Relaxed structures: Fm-3m SrO(100) on R-3m Cs2O(0001)

8 cells of SrO(100) on 7 of Cs2O(0001), with [01-1] along [10-10]; the film is strained by −0.1% and −1.2% in the plane and +0.6% along its normal. The learned potential PET-MAD placed the film on the substrate, for up to three pairs of terminations. DFT then relaxed up to 6 Å on each side of the interface, with the rest of the substrate held and the rest of the film rigid, and the same atoms of each slab alone.

The interface (42 Cs, 77 O and 56 Sr atoms), relaxed in r2SCAN+rVV10:
175
Lattice="0 7.1961 0 -14.5413 -3.598 0 0 0 48" pbc="T T F"
Cs -14.536 -3.596 6.73
Cs -12.459 0.002 6.73
Cs -8.304 0.002 6.73
Cs -4.149 0.002 6.73
Cs -10.381 3.6 6.73
Cs -6.226 3.6 6.73
Cs -2.072 3.6 6.73
O -10.388 -1.184 8.281
O -6.233 -1.184 8.281
O -12.465 2.414 8.281
O -8.311 2.414 8.281
O -4.156 2.414 8.281
O -0.001 2.414 8.281
O -2.079 6.012 8.281
Cs -12.457 -2.397 9.748
Cs -14.534 1.201 9.748
Cs -10.379 1.201 9.748
Cs -6.225 1.201 9.748
Cs -2.07 1.201 9.748
Cs -8.302 4.799 9.748
Cs -4.147 4.799 9.748
Cs -10.387 -1.199 13.062
Cs -6.232 -1.199 13.062
Cs -12.464 2.399 13.062
Cs -8.309 2.399 13.062
Cs -4.155 2.399 13.062
Cs 0 2.399 13.062
Cs -2.077 5.997 13.062
O -12.464 -2.399 14.579
O -10.387 1.199 14.579
O -6.232 1.199 14.579
O -2.077 1.199 14.579
O -8.309 4.797 14.579
O -4.155 4.797 14.579
O 0 4.797 14.579
Cs -12.464 0 16.096
Cs -8.309 0 16.096
Cs -4.155 0 16.096
Cs 0 0 16.096
Cs -10.387 3.598 16.096
Cs -6.232 3.598 16.096
Cs -2.077 3.598 16.096
Cs -12.477 -2.399 19.397
Cs -10.386 1.159 19.426
Cs -6.234 1.181 19.413
Cs -2.092 1.206 19.409
Cs -0.012 4.737 19.45
Cs -8.32 4.775 19.416
Cs -4.158 4.746 19.451
O -0.018 7.164 20.822
O -8.284 -0.018 20.916
O -4.145 -0.033 20.857
O -10.425 3.576 20.865
O -6.272 3.58 20.942
O -12.446 -0.011 20.973
O -2.092 3.58 21.024
Cs -10.398 -1.28 22.419
Cs -6.251 -1.259 22.419
Cs -8.316 2.336 22.417
Cs -4.176 2.308 22.434
Cs 0 2.3 22.427
Cs -12.459 2.362 22.404
Cs -2.079 5.967 22.417
Sr -12.903 0.35 25.806
Sr -9.266 0.35 25.811
Sr -5.631 0.352 25.82
Sr -1.998 0.353 25.825
Sr -12.908 3.95 25.821
Sr -9.273 3.949 25.813
Sr -5.636 3.948 25.809
Sr -1.999 3.948 25.804
O -7.455 -1.45 25.865
O -11.091 -1.45 25.867
O -11.085 2.148 25.864
O -7.448 2.148 25.866
O -3.814 2.149 25.872
O -0.183 2.148 25.871
O -3.817 5.747 25.866
O -0.181 5.747 25.866
O -12.904 0.349 28.332
O -9.269 0.349 28.333
O -5.634 0.348 28.336
O -1.998 0.348 28.338
O -12.905 3.946 28.336
O -9.27 3.947 28.334
O -5.635 3.947 28.333
O -1.999 3.948 28.333
Sr -7.452 -1.451 28.362
Sr -11.087 -1.449 28.362
Sr -11.087 2.147 28.361
Sr -7.452 2.148 28.362
Sr -3.816 2.15 28.364
Sr -0.181 2.15 28.364
Sr -3.816 5.744 28.362
Sr -0.181 5.744 28.361
O -11.087 -1.45 30.939
O -7.452 -1.45 30.939
Sr -12.905 0.349 30.939
Sr -9.269 0.349 30.939
Sr -5.634 0.349 30.939
Sr -1.999 0.349 30.939
O -11.087 2.148 30.939
O -7.452 2.148 30.939
O -3.816 2.148 30.939
O -0.181 2.148 30.939
Sr -12.905 3.947 30.939
Sr -9.269 3.947 30.939
Sr -5.634 3.947 30.939
Sr -1.999 3.947 30.939
O -3.816 5.746 30.939
O -0.181 5.746 30.939
Sr -11.087 -1.45 33.529
Sr -7.452 -1.45 33.529
O -12.905 0.349 33.529
O -9.269 0.349 33.529
O -5.634 0.349 33.529
O -1.999 0.349 33.529
Sr -11.087 2.148 33.529
Sr -7.452 2.148 33.529
Sr -3.816 2.148 33.529
Sr -0.181 2.148 33.529
O -12.905 3.947 33.529
O -9.269 3.947 33.529
O -5.634 3.947 33.529
O -1.999 3.947 33.529
Sr -3.816 5.746 33.529
Sr -0.181 5.746 33.529
O -11.087 -1.45 36.118
O -7.452 -1.45 36.118
Sr -12.905 0.349 36.118
Sr -9.269 0.349 36.118
Sr -5.634 0.349 36.118
Sr -1.999 0.349 36.118
O -11.087 2.148 36.118
O -7.452 2.148 36.118
O -3.816 2.148 36.118
O -0.181 2.148 36.118
Sr -12.905 3.947 36.118
Sr -9.269 3.947 36.118
Sr -5.634 3.947 36.118
Sr -1.999 3.947 36.118
O -3.816 5.746 36.118
O -0.181 5.746 36.118
Sr -11.087 -1.449 38.707
Sr -7.452 -1.449 38.707
O -12.906 0.35 38.704
O -9.271 0.35 38.704
O -5.635 0.35 38.704
O -2 0.35 38.704
Sr -11.087 2.149 38.707
Sr -7.452 2.149 38.707
Sr -3.816 2.149 38.707
Sr -0.181 2.15 38.707
O -12.906 3.948 38.704
O -9.271 3.948 38.704
O -5.635 3.948 38.704
O -2 3.948 38.704
Sr -3.816 5.747 38.707
Sr -0.181 5.747 38.707
O -11.088 -1.454 41.194
O -7.453 -1.454 41.194
O -11.088 2.144 41.194
O -7.453 2.144 41.194
O -3.817 2.144 41.194
O -0.182 2.144 41.194
O -3.817 5.742 41.194
O -0.182 5.742 41.194
Sr -12.905 0.349 41.269
Sr -9.27 0.349 41.269
Sr -5.634 0.349 41.269
Sr -1.999 0.349 41.269
Sr -12.905 3.947 41.269
Sr -9.27 3.947 41.269
Sr -5.634 3.947 41.269
Sr -1.999 3.947 41.269

The strained slab of Fm-3m SrO(100) alone (56 O and 56 Sr atoms), relaxed in r2SCAN+rVV10:
112
Lattice="0 7.1961 0 -14.5413 -3.598 0 0 0 28.8" pbc="T T F"
O -11.088 -1.464 6.738
O -7.452 -1.464 6.738
Sr -12.905 0.337 6.678
Sr -9.27 0.337 6.678
Sr -5.634 0.337 6.678
Sr -1.999 0.337 6.678
O -11.088 2.134 6.738
O -7.452 2.134 6.738
O -3.817 2.134 6.738
O -0.182 2.135 6.738
Sr -12.905 3.935 6.678
Sr -9.27 3.935 6.678
Sr -5.634 3.935 6.678
Sr -1.999 3.935 6.678
O -3.817 5.732 6.738
O -0.182 5.732 6.738
Sr -11.088 -1.462 9.233
Sr -7.452 -1.462 9.233
O -12.905 0.337 9.207
O -9.27 0.337 9.207
O -5.634 0.337 9.207
O -1.999 0.337 9.207
Sr -11.088 2.136 9.233
Sr -7.452 2.136 9.233
Sr -3.817 2.136 9.233
Sr -0.181 2.136 9.233
O -12.905 3.935 9.207
O -9.27 3.935 9.207
O -5.634 3.935 9.207
O -1.999 3.935 9.207
Sr -3.817 5.734 9.233
Sr -0.181 5.734 9.233
O -11.087 -1.462 11.811
O -7.452 -1.462 11.811
Sr -12.905 0.337 11.811
Sr -9.269 0.337 11.811
Sr -5.634 0.337 11.811
Sr -1.999 0.337 11.811
O -11.087 2.136 11.811
O -7.452 2.136 11.811
O -3.816 2.136 11.811
O -0.181 2.136 11.811
Sr -12.905 3.935 11.811
Sr -9.269 3.935 11.811
Sr -5.634 3.935 11.811
Sr -1.999 3.935 11.811
O -3.816 5.734 11.811
O -0.181 5.734 11.811
Sr -11.087 -1.462 14.4
Sr -7.452 -1.462 14.4
O -12.905 0.337 14.4
O -9.269 0.337 14.4
O -5.634 0.337 14.4
O -1.999 0.337 14.4
Sr -11.087 2.136 14.4
Sr -7.452 2.136 14.4
Sr -3.816 2.136 14.4
Sr -0.181 2.136 14.4
O -12.905 3.935 14.4
O -9.269 3.935 14.4
O -5.634 3.935 14.4
O -1.999 3.935 14.4
Sr -3.816 5.734 14.4
Sr -0.181 5.734 14.4
O -11.087 -1.462 16.99
O -7.452 -1.462 16.99
Sr -12.905 0.337 16.99
Sr -9.269 0.337 16.99
Sr -5.634 0.337 16.99
Sr -1.999 0.337 16.99
O -11.087 2.136 16.99
O -7.452 2.136 16.99
O -3.816 2.136 16.99
O -0.181 2.136 16.99
Sr -12.905 3.935 16.99
Sr -9.269 3.935 16.99
Sr -5.634 3.935 16.99
Sr -1.999 3.935 16.99
O -3.816 5.734 16.99
O -0.181 5.734 16.99
Sr -11.087 -1.46 19.579
Sr -7.451 -1.46 19.579
O -12.906 0.339 19.576
O -9.27 0.339 19.576
O -5.635 0.339 19.576
O -2 0.339 19.576
Sr -11.087 2.138 19.579
Sr -7.451 2.138 19.579
Sr -3.816 2.138 19.579
Sr -0.181 2.138 19.579
O -12.906 3.937 19.576
O -9.27 3.937 19.576
O -5.635 3.937 19.576
O -2 3.937 19.576
Sr -3.816 5.736 19.579
Sr -0.181 5.736 19.579
O -11.088 -1.466 22.066
O -7.452 -1.466 22.066
Sr -12.905 0.337 22.14
Sr -9.269 0.337 22.14
Sr -5.634 0.337 22.14
Sr -1.999 0.337 22.14
O -11.088 2.132 22.066
O -7.452 2.132 22.066
O -3.817 2.132 22.066
O -0.182 2.132 22.066
Sr -12.905 3.935 22.14
Sr -9.269 3.935 22.14
Sr -5.634 3.935 22.14
Sr -1.999 3.935 22.14
O -3.817 5.73 22.066
O -0.182 5.73 22.066
